Relaxed surfaces of SrCo2Ga3 (P6/mmm)

Miller indices refer to the conventional cell with roughly a = 5.4 Å, c = 3.9 Å. A slab's termination, or an adsorbate's site, needn't be the most stable one. Unless it was free, the lattice is the bulk crystal's, which may come from another functional.

A (11-21) slab (20 Co, 30 Ga and 10 Sr atoms), relaxed in r2SCAN:
60
Lattice="9.435 0 0 0 9.6065 0 0 0 26.6171" pbc="T T F"
Ga 7.123 0 7.962
Sr 7.641 4.803 8.193
Sr 2.956 0.001 8.29
Ga 0.573 2.4 8.7
Ga 5.352 2.374 8.745
Ga 0.573 7.208 8.7
Ga 5.352 7.234 8.743
Co 2.947 3.004 9.011
Co 2.946 6.604 9.011
Co 7.653 1.939 9.081
Co 7.653 7.667 9.081
Ga 9.239 0.001 9.741
Ga 4.581 4.804 9.775
Co 1.556 1.424 10.85
Co 1.557 8.186 10.847
Co 6.264 3.333 10.918
Sr 1.339 4.804 10.923
Co 6.264 6.273 10.915
Sr 6.089 0 11.055
Ga 3.852 2.383 11.1
Ga 8.598 2.412 11.146
Ga 3.851 7.224 11.101
Ga 8.598 7.196 11.146
Ga 3.045 0 12.213
Ga 7.71 4.804 12.216
Sr 9.262 0 13.309
Co 4.545 1.652 13.309
Ga 2.172 2.414 13.29
Ga 6.917 2.414 13.327
Co 9.262 3.27 13.309
Sr 4.545 4.804 13.309
Co 9.262 6.336 13.309
Ga 2.172 7.193 13.29
Ga 6.917 7.193 13.327
Co 4.545 7.957 13.309
Ga 6.044 0 14.404
Ga 1.379 4.804 14.401
Ga 0.491 2.412 15.471
Ga 5.237 2.383 15.517
Ga 0.491 7.196 15.471
Ga 5.238 7.224 15.516
Sr 3 0 15.562
Co 2.825 3.333 15.7
Sr 7.75 4.804 15.695
Co 2.825 6.273 15.702
Co 7.533 1.424 15.767
Co 7.532 8.186 15.77
Ga 4.508 4.804 16.842
Ga 9.285 0.001 16.876
Co 1.436 1.939 17.536
Co 1.436 7.667 17.536
Co 6.142 3.004 17.606
Co 6.143 6.604 17.606
Ga 3.737 2.374 17.873
Ga 8.516 2.4 17.917
Ga 3.737 7.234 17.874
Ga 8.516 7.208 17.918
Sr 6.133 0.001 18.327
Sr 1.448 4.803 18.424
Ga 1.966 0 18.655

A (11-21) slab (20 Co, 30 Ga and 10 Sr atoms), relaxed in r2SCAN with the first 24 atoms held:
60
Lattice="9.435 0 0 0 9.6065 0 0 0 25.4954" pbc="T T F"
Sr 9.262 0 11.065
Co 4.545 1.601 11.065
Ga 2.186 2.402 11.065
Ga 6.903 2.402 11.065
Co 9.262 3.202 11.065
Sr 4.545 4.803 11.065
Co 9.262 6.404 11.065
Ga 2.186 7.205 11.065
Ga 6.903 7.205 11.065
Co 4.545 8.005 11.065
Ga 6.088 0 12.187
Ga 1.371 4.803 12.187
Sr 2.914 0 13.309
Co 7.632 1.601 13.309
Ga 0.556 2.402 13.309
Ga 5.273 2.402 13.309
Co 2.914 3.202 13.309
Sr 7.632 4.803 13.309
Co 2.914 6.404 13.309
Ga 0.556 7.205 13.309
Ga 5.273 7.205 13.309
Co 7.632 8.005 13.309
Ga 9.176 0 14.43
Ga 4.458 4.803 14.43
Ga 0.892 0 7.886
Ga 5.609 4.803 7.886
Sr 5.971 0 8.265
Sr 1.253 4.803 8.265
Ga 3.668 2.432 8.758
Ga 8.386 2.371 8.758
Ga 3.668 7.174 8.758
Ga 8.386 7.236 8.758
Co 1.266 1.934 9.031
Co 5.983 2.869 9.031
Co 5.983 6.737 9.031
Co 1.266 7.672 9.031
Ga 2.91 0 9.839
Ga 7.628 4.803 9.839
Ga 3.594 2.397 15.51
Ga 8.312 2.407 15.51
Ga 3.594 7.21 15.51
Ga 8.312 7.2 15.51
Sr 6.108 0 15.642
Co 1.213 1.539 15.605
Co 5.93 3.264 15.605
Sr 1.391 4.803 15.642
Co 5.93 6.343 15.605
Co 1.213 8.067 15.605
Ga 2.876 0 16.828
Ga 7.593 4.803 16.828
Co 4.527 1.752 17.563
Co 9.245 3.051 17.563
Co 9.245 6.555 17.563
Co 4.527 7.855 17.563
Ga 2.127 2.383 17.861
Ga 6.845 2.42 17.861
Ga 2.127 7.223 17.861
Ga 6.845 7.186 17.861
Sr 9.242 0 18.271
Sr 4.525 4.803 18.271

A (20-21) slab (24 Co, 36 Ga and 12 Sr atoms), relaxed in r2SCAN:
72
Lattice="9.435 0 0 -3.2604 10.6027 0 0 0 27.5958" pbc="T T F"
Sr 2.881 0.897 7.535
Ga 3.794 3.954 8.618
Ga 2.074 9.454 8.614
Ga -0.13 1.399 8.687
Ga -0.892 4.13 8.69
Co 6.114 4.756 8.738
Ga -1.709 6.699 8.705
Ga -2.603 9.351 8.699
Co 4.426 10.092 8.752
Co 1.36 3.246 9.19
Sr 4.339 7.128 9.203
Co -0.309 8.689 9.196
Sr 6.137 1.895 9.576
Co 1.633 0.494 10.293
Co -0.015 5.805 10.343
Ga 3.063 2.405 10.741
Ga 2.268 5.014 10.66
Ga 1.428 7.729 10.668
Ga 7.024 5.073 10.848
Ga 0.624 10.335 10.755
Ga 5.402 10.355 10.846
Co 4.636 4.384 11.026
Co 3.027 9.586 11.031
Sr -0.175 2.854 11.739
Sr -1.857 8.126 11.74
Co 2.945 6.711 12.357
Co 4.519 1.393 12.479
Ga 2.168 0.66 12.758
Ga 6.883 0.681 12.773
Ga 6.087 3.316 12.767
Ga 0.577 5.987 12.789
Ga 5.272 5.997 12.758
Ga 4.463 8.601 12.764
Co 7.62 5.26 13.204
Co 5.969 10.532 13.228
Sr 2.923 3.808 13.802
Sr 1.276 9.09 13.797
Co 7.665 2.366 14.37
Co 6.014 7.639 14.395
Ga 0.576 1.615 14.826
Ga 5.292 1.636 14.84
Ga -0.264 4.297 14.834
Ga -1.073 6.901 14.841
Ga 3.622 6.911 14.81
Ga -1.888 9.582 14.832
Co 2.94 0.903 15.119
Co 1.254 6.187 15.242
Sr 6.056 4.772 15.859
Sr 4.373 10.044 15.86
Co 1.172 3.313 16.568
Co -0.437 8.514 16.572
Ga 8.232 2.543 16.753
Ga 3.575 2.564 16.844
Ga 6.61 7.825 16.751
Ga 2.771 5.169 16.931
Ga 1.931 7.884 16.939
Ga 1.136 10.493 16.858
Co 5.826 1.801 17.306
Co 4.214 7.094 17.256
Sr 1.322 0.4 18.023
Co 4.507 4.208 18.403
Sr -0.14 5.769 18.395
Co 2.839 9.651 18.409
Co -0.227 2.806 18.847
Ga 7.589 0.897 18.912
Ga 6.802 3.546 18.901
Ga 5.908 6.199 18.894
Co -1.915 8.141 18.86
Ga 5.091 8.768 18.909
Ga 2.125 3.444 18.985
Ga 0.404 8.943 18.981
Sr 4.578 1.397 20.064
